Relaxed surfaces of Ag2Mg5Sb4 (I-4)

Miller indices refer to the conventional cell with roughly a = 6.6 Å, c = 13.4 Å. A slab's termination, or an adsorbate's site, needn't be the most stable one. Unless it was free, the lattice is the bulk crystal's, which may come from another functional.

A (112) slab (6 Ag, 15 Mg and 12 Sb atoms), relaxed in r2SCAN with the first 11 atoms held:
33
Lattice="8.1434 0 0 0 9.3939 0 0 0 24.057" pbc="T T F"
Mg 1.279 2.348 11.037
Mg 5.478 0 11.127
Mg 5.406 4.697 11.076
Mg 1.462 7.045 11.166
Sb 2.742 0.056 12.033
Sb 6.838 7.016 12.018
Sb 6.773 2.378 12.11
Sb 2.708 4.641 12.082
Ag 0.016 0 13.02
Mg 4.088 2.348 13.02
Ag 4.088 7.045 13.02
Mg 8.064 4.699 7.367
Sb 1.387 2.471 7.833
Mg 3.909 7.123 7.849
Mg 0.086 0.114 7.867
Sb 5.367 4.724 8.045
Sb 1.213 7.012 8.098
Sb 5.495 9.352 8.113
Mg 4.041 2.242 8.653
Ag 2.513 4.688 9.343
Mg 6.749 7.011 9.273
Ag 7.064 2.612 9.352
Mg 2.721 0.037 14.895
Mg 6.81 7.046 14.92
Mg 2.681 4.769 15.039
Mg 6.866 2.429 15.123
Sb 8.141 0.005 15.907
Sb 4.14 2.315 15.861
Sb 4.093 7.162 15.901
Ag 5.433 4.745 16.02
Ag 1.384 2.449 16.052
Sb 0.019 4.825 16.374
Mg 1.433 7.162 16.691

A (102) slab (10 Ag, 25 Mg and 20 Sb atoms), relaxed in r2SCAN with the first 11 atoms held:
55
Lattice="6.6425 0 0 0 18.8018 0 0 0 23.9591" pbc="T T F"
Mg 0 2.336 11.948
Mg 0 6.989 11.9
Sb 1.642 14.166 11.94
Sb 1.722 0.027 11.962
Mg 3.321 2.368 11.98
Sb 1.679 4.679 12.026
Ag 3.321 7.068 11.98
Sb 1.6 9.401 11.989
Mg 0 11.8 12.011
Ag 3.321 11.768 11.98
Mg 0 16.548 12.059
Sb 1.962 9.375 6.854
Sb 1.695 18.771 6.952
Sb 1.555 4.891 7.13
Sb 1.505 14.08 7.162
Mg 3.342 6.985 7.277
Mg 0.09 16.592 7.523
Mg 0.293 11.479 7.642
Ag 3.038 11.811 7.738
Mg 0.625 2.375 7.86
Mg 0.379 7.331 7.929
Ag 2.934 16.416 7.858
Mg 3.251 0.038 9.39
Ag 0.188 0.042 9.455
Mg 3.212 4.699 9.523
Sb 4.936 2.37 9.615
Ag 0.044 4.768 9.606
Sb 4.862 7.122 9.605
Mg 3.146 9.473 9.573
Sb 5.02 11.74 9.64
Mg 3.283 14.111 9.577
Mg 6.615 14.132 9.595
Sb 4.985 16.48 9.737
Sb 5.012 7.003 14.246
Sb 4.966 2.413 14.297
Sb 4.798 16.462 14.29
Ag 0.087 0.045 14.368
Mg 3.229 0.072 14.4
Mg 3.229 9.403 14.436
Mg 6.586 9.36 14.374
Sb 4.98 11.754 14.4
Mg 3.205 14.015 14.396
Ag 0.116 14.118 14.403
Mg 3.145 4.749 14.55
Mg 0.336 2.671 16.179
Ag 3.055 7.043 16.21
Mg 0.148 16.487 16.217
Ag 3.055 2.38 16.276
Mg 0.25 6.743 16.307
Mg 0.553 11.824 16.271
Mg 3.194 16.548 16.574
Sb 1.484 9.276 16.766
Sb 1.577 0.044 16.874
Sb 1.694 14.255 16.874
Sb 1.922 4.711 17.286

A (110) slab (6 Ag, 15 Mg and 12 Sb atoms), relaxed in r2SCAN with the first 11 atoms held:
33
Lattice="8.1434 0 0 -2.7252 7.6739 0 0 0 26.2286" pbc="T T F"
Sb -0.017 2.85 11.897
Mg 5.39 1.944 11.953
Ag 2.709 3.837 11.953
Mg 0.028 5.73 11.953
Sb 2.727 6.736 12.01
Mg 4.072 0 14.302
Mg 1.263 1.983 14.302
Sb 4.031 2.835 14.332
Ag -1.363 3.837 14.302
Mg 4.155 5.691 14.302
Sb -1.338 6.764 14.272
Sb 2.823 6.777 6.933
Sb -0.054 2.876 7.182
Mg 5.515 1.811 7.416
Mg 0.539 5.517 7.714
Ag 7.955 0.161 7.801
Mg 3.962 5.862 9.446
Ag 1.547 7.668 9.399
Mg 1.412 1.903 9.473
Mg 6.763 3.821 9.523
Sb 4.049 2.967 9.6
Sb -1.258 6.665 9.641
Sb 2.676 6.695 16.59
Mg -0.11 5.791 16.686
Ag -2.643 7.558 16.726
Mg 5.33 1.96 16.807
Sb -0.063 2.886 16.777
Mg 4.198 5.39 18.445
Mg 1.791 1.787 18.498
Ag 3.894 0.068 18.638
Mg -1.352 3.853 19.047
Sb -1.427 6.671 19.224
Sb 4.25 2.778 19.481
